Relaxed structures: Cm AlGa3N4(010) [wurtzite (11-20)] on Fm-3m Ba2MgWO6(111)

1 cell of AlGa3N4(010) on 2 of Ba2MgWO6(111), with [001] along [1-10]; the film is strained by +4.3% and −3.7% in the plane and −0.3% along its normal. The learned potential PET-MAD placed the film on the substrate, for up to three pairs of terminations. DFT then relaxed up to 6 Å on each side of the interface, with the rest of the substrate held and the rest of the film rigid, and the same atoms of each slab alone.

The interface (12 Al, 16 Ba, 36 Ga, 8 Mg, 48 N, 48 O and 8 W atoms), relaxed in r2SCAN+rVV10:
176
Lattice="-2.8552 4.9454 0 -8.5656 -4.9454 0 0 0 50.4" pbc="T T F"
Mg -2.86 -1.651 6.858
O -2.859 0.101 7.42
O -4.197 2.421 7.426
Ba -11.287 0.075 7.504
O -7.217 2.425 7.478
O -7.057 -2.514 7.637
Ba -5.851 -0.082 7.625
O -8.562 0.088 7.638
O -1.51 2.428 7.577
W -5.747 -3.318 8.639
W -2.816 1.67 8.59
O -4.236 0.848 9.703
O -1.504 0.822 9.72
O -2.892 3.225 9.725
O -5.668 -1.701 9.785
Ba -8.557 -1.644 9.783
O -9.939 0.855 9.802
O -7.161 0.884 9.784
Ba -5.729 3.285 9.941
Mg -8.564 -4.945 10.992
Mg -5.711 0 10.979
Ba -5.71 -3.297 12.165
O -8.566 -3.224 12.216
O -9.93 -0.86 12.216
O -7.201 -0.86 12.216
O -4.22 -0.86 12.216
O -1.49 -0.861 12.216
Ba -2.855 1.649 12.165
O -5.71 1.721 12.216
W -8.566 -1.648 13.331
W -2.855 -1.648 13.331
O -9.93 -2.436 14.445
O -7.201 -2.436 14.445
O -4.22 -2.436 14.445
O -8.566 -0.072 14.445
O -2.855 -0.072 14.445
O -4.346 2.509 14.445
Ba -5.71 0 14.496
Ba 0 0 14.496
Mg -5.71 -3.297 15.662
Mg -2.855 1.649 15.662
Ba -8.566 -1.648 16.827
Ba -2.855 -1.648 16.827
O -7.201 -4.157 16.879
O -5.71 -1.576 16.879
O -7.075 0.788 16.879
O -4.346 0.788 16.879
O -1.365 0.788 16.879
O -2.855 3.369 16.879
W -5.71 0 17.993
W 0 0 17.993
O -8.566 -3.369 19.107
O -10.056 -0.788 19.107
O -7.075 -0.788 19.107
O -4.346 -0.788 19.107
O -1.365 -0.788 19.107
O -5.71 1.576 19.107
Ba -5.71 -3.297 19.159
Ba -2.855 1.649 19.159
Mg -5.684 3.268 20.32
Mg -8.587 -1.658 20.357
Ba -5.707 -0.04 21.424
O -2.867 0.074 21.424
O -7.03 -2.571 21.524
Ba -2.843 4.907 21.498
O -7.131 2.26 21.607
O -4.173 2.491 21.574
O -1.52 2.518 21.611
O -8.55 -0.002 21.695
W -5.784 -3.307 22.729
W -2.811 1.522 22.69
O -1.436 0.714 23.531
O -5.594 -1.7 23.643
O -4.235 0.647 23.582
Ba -5.587 3.227 23.619
O -7.147 -3.913 23.851
Ba -8.704 -1.678 23.882
O -7.341 0.671 24.127
O -2.927 2.837 24.164
Mg -5.572 -0.062 24.729
Al -2.984 3.312 25.953
Ga -7.361 -3.88 26.124
N -9.94 -0.766 26.122
Ga -7.484 1.032 26.147
N -5.669 1.609 26.123
N -5.97 -2.638 26.231
N -1.611 -0.528 26.182
Ga -3.035 -1.537 26.645
N -8.514 -3.218 27.583
Ga -8.998 -1.317 27.649
N -7.339 -0.314 27.638
Ga -1.597 0.756 27.587
N -2.995 2.144 27.579
Ga -4.629 1.135 27.678
Al -5.985 -1.651 27.75
N -4.318 -0.773 27.779
Ga -7.56 -3.79 29.22
N -9.99 -0.757 29.246
Ga -7.353 0.805 29.242
Al -3.037 3.23 29.191
N -5.916 -2.764 29.298
N -1.572 -0.377 29.252
N -5.659 1.749 29.25
Ga -3.259 -1.296 29.367
N -8.521 -3.194 30.809
Al -5.932 -1.697 30.848
Ga -9.005 -1.296 30.818
N -7.306 -0.364 30.816
Ga -1.609 0.778 30.816
Ga -4.689 1.184 30.831
N -3.025 2.167 30.803
N -4.31 -0.735 30.861
Ga -7.553 -3.772 32.399
N -5.886 -2.781 32.399
Ga -3.288 -1.293 32.399
N -10.004 -0.741 32.399
N -1.585 -0.377 32.4
Ga -7.332 0.774 32.399
N -5.672 1.753 32.399
Al -3.052 3.24 32.399
N -8.527 -3.192 33.975
Al -5.907 -1.706 33.975
Ga -8.999 -1.293 33.975
N -4.293 -0.741 33.975
N -7.295 -0.377 33.976
Ga -1.621 0.774 33.975
Ga -4.698 1.174 33.975
N -3.031 2.165 33.975
Ga -7.553 -3.772 35.551
N -5.886 -2.781 35.552
Ga -3.288 -1.293 35.551
N -10.004 -0.741 35.551
N -1.585 -0.377 35.552
Ga -7.332 0.774 35.551
N -5.672 1.753 35.551
Al -3.052 3.24 35.552
N -8.527 -3.192 37.128
Al -5.907 -1.706 37.128
Ga -8.999 -1.293 37.127
N -4.293 -0.741 37.127
N -7.295 -0.377 37.128
Ga -1.621 0.774 37.128
Ga -4.698 1.174 37.128
N -3.031 2.165 37.128
Ga -7.553 -3.772 38.704
N -5.886 -2.781 38.704
Ga -3.288 -1.293 38.704
N -10.004 -0.741 38.703
N -1.585 -0.377 38.704
Ga -7.332 0.774 38.704
N -5.672 1.753 38.704
Al -3.052 3.24 38.704
N -8.518 -3.205 40.292
Al -5.904 -1.697 40.252
Ga -8.991 -1.302 40.252
N -4.276 -0.748 40.288
N -7.295 -0.371 40.275
Ga -1.627 0.779 40.254
Ga -4.695 1.171 40.259
N -3.033 2.176 40.273
N -5.894 -2.783 41.842
Ga -7.542 -3.791 41.908
Ga -3.276 -1.317 41.911
N -10.001 -0.754 41.864
N -1.584 -0.386 41.858
Ga -7.345 0.788 41.892
N -5.679 1.744 41.864
Al -3.06 3.249 41.877
Al -5.916 -1.493 43.179
Ga -8.81 -1.418 43.204
Ga -4.517 1.037 43.21
Ga -1.613 0.981 43.197
N -4.303 -0.782 43.433
N -7.322 -0.384 43.399
N -3.058 2.13 43.362
N -8.518 -3.235 43.466

The strained slab of Cm AlGa3N4(010) [wurtzite (11-20)] alone (12 Al, 36 Ga and 48 N atoms), relaxed in r2SCAN+rVV10:
96
Lattice="-2.8552 4.9454 0 -8.5656 -4.9454 0 0 0 30.72" pbc="T T F"
N -9.944 -1 6.694
N -1.541 -0.606 6.732
N -5.585 1.491 6.656
N -5.827 -3.048 6.772
Ga -7.304 -4.12 6.902
Ga -3.039 -1.634 6.904
Ga -7.24 0.744 6.911
Al -2.991 3.226 6.936
Al -5.839 -1.922 8.247
Ga -8.918 -1.536 8.213
Ga -1.563 0.567 8.234
Ga -4.618 0.935 8.216
N -8.466 -3.423 8.261
N -4.22 -0.971 8.262
N -7.223 -0.615 8.269
N -2.967 1.94 8.289
N -9.915 -0.967 9.842
N -5.595 1.519 9.836
Ga -7.477 -3.993 9.862
N -5.814 -2.993 9.861
Ga -3.208 -1.523 9.866
N -1.515 -0.592 9.855
Ga -7.264 0.555 9.867
Al -2.977 3.03 9.874
N -8.459 -3.414 11.424
Al -5.834 -1.922 11.425
Ga -8.928 -1.517 11.418
N -4.218 -0.96 11.423
N -7.224 -0.603 11.427
Ga -1.551 0.554 11.421
Ga -4.626 0.957 11.415
N -2.957 1.944 11.429
Ga -7.48 -3.992 12.995
N -5.813 -3.001 12.996
Ga -3.215 -1.513 12.995
N -9.93 -0.961 12.995
N -1.511 -0.597 12.996
Ga -7.258 0.554 12.995
N -5.598 1.533 12.996
Al -2.979 3.02 12.996
N -8.454 -3.412 14.572
Al -5.834 -1.925 14.572
Ga -8.926 -1.513 14.572
N -4.22 -0.961 14.572
N -7.222 -0.597 14.572
Ga -1.548 0.554 14.572
Ga -4.625 0.954 14.572
N -2.958 1.945 14.572
Ga -7.48 -3.992 16.148
N -5.813 -3.001 16.148
Ga -3.215 -1.513 16.148
N -9.93 -0.961 16.148
N -1.511 -0.597 16.148
Ga -7.258 0.554 16.148
N -5.598 1.533 16.148
Al -2.979 3.02 16.148
N -8.454 -3.412 17.724
Al -5.834 -1.925 17.724
Ga -8.926 -1.513 17.724
N -4.22 -0.961 17.724
N -7.222 -0.597 17.724
Ga -1.548 0.554 17.724
Ga -4.625 0.954 17.724
N -2.958 1.945 17.724
Ga -7.48 -3.992 19.3
N -5.813 -3.001 19.3
Ga -3.215 -1.513 19.3
N -9.93 -0.961 19.3
N -1.511 -0.597 19.3
Ga -7.258 0.554 19.3
N -5.598 1.533 19.3
Al -2.979 3.02 19.3
Al -5.831 -1.917 20.848
Ga -8.918 -1.522 20.848
Ga -1.553 0.559 20.85
N -8.444 -3.425 20.888
N -4.203 -0.968 20.884
N -7.222 -0.591 20.871
Ga -4.622 0.951 20.855
N -2.959 1.956 20.87
N -5.82 -3.003 22.438
Ga -7.469 -4.011 22.505
Ga -3.203 -1.537 22.507
N -9.927 -0.974 22.46
N -1.511 -0.606 22.455
Ga -7.272 0.568 22.488
N -5.606 1.524 22.46
Al -2.987 3.029 22.474
Al -5.843 -1.713 23.776
Ga -8.737 -1.638 23.8
Ga -4.444 0.818 23.807
Ga -1.54 0.761 23.794
N -4.23 -1.002 24.029
N -7.249 -0.604 23.995
N -2.984 1.91 23.958
N -8.444 -3.455 24.062
